Relaxed point defects in Mg2OsH6 (Fm-3m)

Each is one defect in a periodic cell, named by the atoms that it adds and removes. Nearby atoms may have rearranged, and its site needn't be the most stable one. Unless it was free, the lattice is the bulk crystal's, which may come from another functional.

One interstitial Mg atom (H78Mg27Os13, charge +2), loosely relaxed in r2SCAN:
118
Lattice="9.9655 -3.3218 0 0 -9.9655 -3.3218 -3.3218 0 -9.9655" pbc="T T T"
H 0.019 -9.969 -11.66
H 6.699 -9.969 -11.671
Mg 5.024 -11.591 -11.646
H 3.333 -10.011 -11.573
Mg -1.636 -8.294 -11.616
Mg 1.68 -8.308 -11.598
Mg 5.007 -8.29 -11.644
H 0.041 -6.546 -11.622
H 1.656 -6.607 -10.102
H 6.633 -11.65 -9.973
Os 0.006 -9.958 -9.974
H 1.7 -10.02 -9.964
Os 6.675 -9.962 -9.986
H -1.682 -9.944 -9.99
H 4.987 -9.95 -10.033
H 0.037 -8.267 -9.992
H 3.337 -8.306 -10.038
H 6.704 -8.272 -10.004
H -1.603 -6.668 -9.967
H -0.034 -4.989 -10.004
H 6.689 -4.977 -10.008
H -1.687 -3.278 -9.997
Os 0 -3.3 -9.979
H 1.69 -3.292 -9.976
H 4.998 -3.246 -10.026
H 0.015 -1.613 -9.986
H 3.636 -11.679 -9.95
Os 3.337 -6.617 -9.948
H 5.023 -6.626 -9.884
H 3.344 -4.931 -9.926
Mg 5.029 -8.406 -8.463
Mg 1.551 -4.933 -8.45
Mg 5.143 -4.823 -8.481
H 3.336 -9.981 -8.351
Mg 5.027 -11.602 -8.28
H -0.019 -9.962 -8.284
H 6.662 -9.955 -8.294
Mg 1.584 -8.389 -8.327
Mg -1.646 -8.279 -8.313
H 2.989 -6.834 -8.325
H 0.059 -6.643 -8.335
H 6.669 -6.63 -8.332
Mg -1.646 -4.98 -8.336
H -0.019 -3.293 -8.287
H 3.355 -3.31 -8.326
H 6.684 -3.264 -8.294
Mg -1.621 -1.63 -8.324
Mg 1.662 -1.636 -8.334
H 1.644 -10.011 -6.662
Os 3.331 -9.965 -6.657
H 8.302 -9.943 -6.692
H 3.191 -8.287 -6.669
H 5.155 -7.455 -6.663
Mg 3.67 -6.283 -6.674
H 1.7 -2.936 -6.658
H 6.676 -11.557 -6.618
H 5.023 -9.902 -6.64
H -0.01 -8.321 -6.643
H 6.994 -8.287 -6.65
H 1.686 -6.756 -6.559
Os 6.61 -6.65 -6.647
Os 0.009 -6.634 -6.643
H 6.519 -4.972 -6.649
H 0.013 -4.936 -6.645
H 2.489 -4.798 -6.648
H 4.999 -3.498 -6.611
Os 3.329 -3.362 -6.64
H -1.698 -3.066 -6.626
H -0.034 -1.674 -6.645
Mg 5.005 -11.607 -4.984
Mg 8.318 -11.59 -4.986
H 0.05 -9.951 -5.027
H 3.332 -9.945 -4.967
H 6.686 -9.926 -4.987
Mg 1.618 -8.354 -4.968
Mg 8.318 -8.294 -4.958
H 3.205 -6.905 -4.973
H -0.028 -6.626 -4.954
H 6.628 -6.643 -4.957
Mg 8.34 -4.945 -4.976
H 0.012 -3.298 -5.01
H 3.325 -3.33 -4.952
H 6.708 -3.267 -4.992
Mg 1.662 -1.649 -4.957
Mg 5.04 -8.394 -4.834
Mg 1.562 -4.938 -4.838
Mg 5.137 -4.835 -4.81
H 8.273 -6.613 -3.355
H 3.358 -4.934 -3.363
H 6.666 -11.647 -3.337
H 1.729 -9.957 -3.32
H 4.974 -9.981 -3.292
Os 6.664 -9.961 -3.294
H 8.351 -9.964 -3.285
Os 0.044 -9.93 -3.343
H 0.06 -8.245 -3.34
H 1.667 -6.616 -3.298
Os 3.356 -6.62 -3.329
H 5.045 -6.628 -3.293
H -0.024 -4.99 -3.285
H 6.717 -4.969 -3.28
Os -0.007 -3.299 -3.318
H 1.684 -3.288 -3.273
H 4.993 -3.264 -3.286
Os 6.685 -3.279 -3.297
H 8.368 -3.269 -3.287
H 3.388 -1.676 -3.328
H -0.007 -1.614 -3.319
H 3.344 -8.307 -3.225
H 6.676 -8.271 -3.243
H 6.768 -6.559 -1.654
Mg 5.008 -4.94 -1.658
Mg 8.342 -4.949 -1.685
H 3.336 -3.293 -1.702
Mg 1.687 -1.655 -1.671
Mg 1.67 -4.955 -1.649
H -0.033 -3.288 -1.63
H 6.674 -3.284 -1.613
